Relaxed structures: F-43m CdS(100) on I4mm Pb2ZrTiO6(110) [perovskite (100)]

2 cells of CdS(100) on 1 of Pb2ZrTiO6(110), with [001] along [1-11]; the film is strained by +0.0% and −3.0% in the plane and +2.4% along its normal. The learned potential PET-MAD placed the film on the substrate, for up to three pairs of terminations. DFT then relaxed up to 6 Å on each side of the interface, with the rest of the substrate held and the rest of the film rigid, and the same atoms of each slab alone.

The interface (16 Cd, 30 O, 10 Pb, 16 S, 5 Ti and 5 Zr atoms), relaxed in r2SCAN+rVV10:
82
Lattice="5.7721 0 0 -0.1768 5.7694 0 0 0 56" pbc="T T F"
Pb 1.295 1.424 7.013
O 4.802 1.561 6.984
O 1.714 3.699 7.113
Pb 4.099 3.858 7.083
Ti 1.473 4.09 8.935
O -0.028 5.157 8.874
O 2.815 5.531 8.902
Zr 4.496 1.129 8.978
O 3.434 2.858 9.033
O 0.628 2.261 9.078
O 1.745 3.916 10.946
Pb 4.185 4.093 11.039
O 4.719 1.111 11.067
Pb 1.432 1.33 11.092
Ti 4.495 1.239 13.024
O 0.276 2.449 13.024
O 3.178 2.515 13.024
Zr 1.508 4.136 13.024
O 3.156 5.418 13.024
O 0.105 5.496 13.024
O 4.691 1.049 14.975
Pb 1.448 1.395 15.034
Pb 4.246 4.279 15.034
O 1.716 3.934 15.092
Zr 4.482 1.251 17.043
O 0.358 2.534 17.043
O 3.08 2.611 17.043
Ti 1.52 4.124 17.043
O 3.074 5.334 17.043
O 0.204 5.4 17.043
O 1.716 3.934 18.993
O 4.691 1.049 19.111
Pb 1.448 1.395 19.052
Pb 4.246 4.279 19.052
O 0.278 2.438 21.045
O 3.193 2.525 21.027
Zr 1.512 4.135 21.035
O 3.14 5.43 21.032
Ti 4.504 1.26 21.055
O 0.075 5.456 21.126
O 4.568 1.088 23.036
O 1.751 3.909 23.109
Pb 4.33 4.296 23.066
Pb 1.617 1.402 23.228
Ti 1.518 4.191 24.928
O 0.19 5.425 24.856
Zr 4.604 1.194 25.044
O 0.352 2.581 25.017
O 3.003 5.362 25.033
O 3.095 2.562 25.123
Cd 2.903 2.61 27.308
S 1.271 4.293 27.781
S 4.65 1.017 27.854
Cd 0.085 2.686 29.341
Cd 2.845 5.509 29.34
S 1.573 1.23 30.804
S 4.352 4.097 30.812
Cd 2.963 2.663 32.337
Cd -0.011 5.547 32.337
S 4.452 1.22 33.798
S 1.477 4.104 33.798
Cd 0.077 2.663 35.339
Cd 2.875 5.547 35.339
S 1.566 1.22 36.799
S 4.363 4.104 36.799
Cd 2.963 2.663 38.34
Cd -0.011 5.547 38.34
S 4.452 1.22 39.801
S 1.477 4.104 39.801
Cd 0.077 2.663 41.342
Cd 2.875 5.547 41.342
S 1.566 1.22 42.802
S 4.363 4.104 42.802
Cd 2.963 2.663 44.343
Cd -0.011 5.547 44.343
S 4.463 1.213 45.789
S 1.469 4.116 45.789
Cd 0.075 2.67 47.341
Cd 2.875 5.551 47.342
S 1.782 1.45 48.828
S 4.156 3.897 48.835
Cd -0.005 5.558 49.077

The strained slab of F-43m CdS(100) alone (16 Cd and 16 S atoms), relaxed in r2SCAN+rVV10:
32
Lattice="5.7721 0 0 -0.1768 5.7694 0 0 0 34.56" pbc="T T F"
Cd 2.98 2.656 6.525
S 4.655 1.038 6.729
S 1.315 4.279 6.735
Cd 0.096 2.657 8.29
Cd 2.897 5.545 8.292
S 1.595 1.229 9.77
S 4.377 4.096 9.771
Cd 2.984 2.664 11.295
Cd 0.01 5.549 11.295
S 4.473 1.222 12.755
S 1.498 4.106 12.755
Cd 0.098 2.664 14.296
Cd 2.896 5.549 14.296
S 1.587 1.222 15.757
S 4.384 4.106 15.757
Cd 2.984 2.664 17.298
Cd 0.01 5.549 17.298
S 4.473 1.222 18.759
S 1.498 4.106 18.759
Cd 0.098 2.664 20.299
Cd 2.896 5.549 20.299
S 1.587 1.222 21.76
S 4.384 4.106 21.76
Cd 2.984 2.664 23.301
Cd 0.01 5.549 23.301
S 4.484 1.215 24.747
S 1.49 4.118 24.747
Cd 0.096 2.672 26.299
Cd 2.896 5.553 26.299
S 1.803 1.452 27.786
S 4.177 3.899 27.793
Cd 0.016 5.56 28.035

The interface (16 Cd, 30 O, 10 Pb, 16 S, 5 Ti and 5 Zr atoms), relaxed in r2SCAN+rVV10:
82
Lattice="5.7721 0 0 -0.1768 5.7694 0 0 0 56" pbc="T T F"
O 0.216 2.483 6.917
O 3.113 5.479 6.925
O 3.178 2.519 7.003
Zr 1.514 4.131 7
O 0.097 5.491 6.981
Ti 4.5 1.241 7.1
Pb 1.519 1.359 8.793
Pb 4.305 4.229 8.768
O 4.66 1.079 8.895
O 1.671 3.965 8.948
O 3.076 2.59 10.928
Zr 4.483 1.246 10.976
O 0.354 2.541 10.966
Ti 1.515 4.126 10.968
O 3.079 5.32 10.962
O 0.221 5.396 10.951
O 1.716 3.934 12.893
O 4.691 1.049 13.01
Pb 1.448 1.395 12.952
Pb 4.246 4.279 12.952
Ti 4.495 1.239 14.961
O 0.276 2.449 14.961
O 3.178 2.515 14.961
Zr 1.508 4.136 14.961
O 3.156 5.418 14.961
O 0.105 5.496 14.961
O 4.691 1.049 16.911
Pb 1.448 1.395 16.97
O 1.716 3.934 17.029
Pb 4.246 4.279 16.97
Zr 4.482 1.251 18.979
O 0.358 2.534 18.979
O 3.08 2.611 18.979
Ti 1.52 4.124 18.979
O 3.074 5.334 18.979
O 0.204 5.4 18.979
Pb 1.492 1.392 20.914
O 1.662 3.925 20.937
O 4.715 1.01 21.047
Pb 4.387 4.337 20.991
O 0.492 2.247 22.904
Ti 4.508 1.298 23.04
Zr 1.608 4.102 23.006
O -0.095 5.177 22.987
O 3.356 2.732 23.082
O 2.961 5.63 23.062
O 4.882 1.064 24.84
Pb 4.6 4.488 24.947
Pb 1.385 1.447 24.971
O 1.225 3.785 25.081
Cd 1.697 4.164 27.251
S 0.249 0.059 27.836
S 3.404 2.584 27.814
Cd 1.843 1.331 29.394
Cd 4.6 4.194 29.383
S 0.34 2.77 30.843
S 3.127 5.636 30.85
Cd 4.706 1.32 32.376
Cd 1.731 4.204 32.376
S 3.22 2.761 33.836
S 0.245 5.646 33.836
Cd 1.82 1.32 35.377
Cd 4.617 4.204 35.377
S 0.334 2.761 36.838
S 3.132 5.646 36.838
Cd 4.706 1.32 38.379
Cd 1.731 4.204 38.379
S 3.22 2.761 39.84
S 0.245 5.646 39.84
Cd 1.82 1.32 41.38
Cd 4.617 4.204 41.38
S 0.334 2.761 42.841
S 3.132 5.646 42.841
Cd 4.706 1.32 44.382
Cd 1.731 4.204 44.382
S 3.231 2.755 45.828
S 0.237 5.658 45.827
Cd 1.82 1.323 47.38
Cd 4.616 4.212 47.38
S 0.55 2.992 48.867
S 2.924 5.439 48.874
Cd 4.712 1.331 49.116

The interface (16 Cd, 30 O, 10 Pb, 16 S, 5 Ti and 5 Zr atoms), relaxed in r2SCAN+rVV10:
82
Lattice="5.7721 0 0 -0.1768 5.7694 0 0 0 60.48" pbc="T T F"
Pb 1.295 1.424 7.846
O 4.802 1.561 7.817
O 1.714 3.699 7.947
Pb 4.099 3.858 7.916
O -0.028 5.157 9.708
O 2.815 5.531 9.735
Zr 4.496 1.129 9.811
Ti 1.473 4.09 9.768
O 0.628 2.261 9.912
O 3.434 2.858 9.867
O 1.745 3.916 11.779
O 4.719 1.111 11.9
Pb 1.432 1.33 11.925
Pb 4.185 4.093 11.872
Ti 4.495 1.239 13.858
O 0.276 2.449 13.858
O 3.178 2.515 13.858
Zr 1.508 4.136 13.858
O 3.156 5.418 13.858
O 0.105 5.496 13.858
O 4.691 1.049 15.808
Pb 1.448 1.395 15.867
O 1.716 3.934 15.926
Pb 4.246 4.279 15.867
Zr 4.482 1.251 17.876
O 0.358 2.534 17.876
O 3.08 2.611 17.876
Ti 1.52 4.124 17.876
O 3.074 5.334 17.876
O 0.204 5.4 17.876
O 1.716 3.934 19.827
O 4.691 1.049 19.944
Pb 1.448 1.395 19.885
Pb 4.246 4.279 19.885
O 3.17 2.531 21.796
Ti 4.455 1.276 21.884
O 0.252 2.455 21.867
Zr 1.531 4.114 21.87
O 3.139 5.448 21.85
O 0.109 5.476 22.067
O 4.555 1.158 23.902
O 1.765 3.907 23.937
Pb 4.41 4.374 24.029
Pb 1.361 1.246 24.051
Ti 1.556 4.099 25.705
O 0.186 5.415 25.651
Zr 4.383 1.344 25.919
O 0.248 2.652 25.889
O 2.948 5.435 25.927
O 2.988 2.688 26.135
S 5.245 0.557 28.439
Cd 3.386 0.09 29.89
Cd 5.646 2.423 29.9
S 1.731 1.206 31.346
S 4.485 4.05 31.348
Cd 3.18 2.557 32.914
Cd 0.224 5.426 32.862
S 4.67 1.113 34.342
S 1.696 3.997 34.342
Cd 0.296 2.556 35.883
Cd 3.093 5.44 35.883
S 1.784 1.113 37.344
S 4.582 3.997 37.344
Cd 3.181 2.556 38.885
Cd 0.207 5.44 38.885
S 4.67 1.113 40.345
S 1.696 3.997 40.345
Cd 0.296 2.556 41.886
Cd 3.093 5.44 41.886
S 1.784 1.113 43.347
S 4.582 3.997 43.347
Cd 3.181 2.556 44.888
Cd 0.207 5.44 44.888
S 4.67 1.113 46.348
S 1.696 3.997 46.348
Cd 0.281 2.54 47.885
Cd 3.102 5.456 47.877
S 4.588 4.016 49.345
S 1.802 1.126 49.35
Cd 2.871 2.912 50.83
Cd 0.569 5.138 50.823
S 1.61 3.918 52.579

The strained slab of F-43m CdS(100) alone (16 Cd and 16 S atoms), relaxed in r2SCAN+rVV10:
32
Lattice="5.7721 0 0 -0.1768 5.7694 0 0 0 38.4" pbc="T T F"
S 4.735 1.055 6.994
Cd 3.493 0.046 8.758
Cd -0.066 2.32 8.762
S 1.733 1.174 10.179
S 4.524 4.051 10.173
Cd 3.134 2.612 11.722
Cd 0.18 5.467 11.712
S 4.631 1.159 13.17
S 1.657 4.043 13.17
Cd 0.257 2.601 14.71
Cd 3.054 5.486 14.71
S 1.745 1.159 16.171
S 4.543 4.043 16.171
Cd 3.143 2.601 17.712
Cd 0.168 5.486 17.712
S 4.631 1.159 19.173
S 1.657 4.043 19.173
Cd 0.257 2.601 20.714
Cd 3.054 5.486 20.714
S 1.745 1.159 22.174
S 4.543 4.043 22.174
Cd 3.143 2.601 23.715
Cd 0.168 5.486 23.715
S 4.631 1.159 25.176
S 1.657 4.043 25.176
Cd 0.242 2.586 26.712
Cd 3.063 5.502 26.704
S 1.763 1.172 28.178
S 4.549 4.062 28.172
Cd 2.832 2.958 29.657
Cd 0.53 5.184 29.651
S 1.571 3.963 31.406
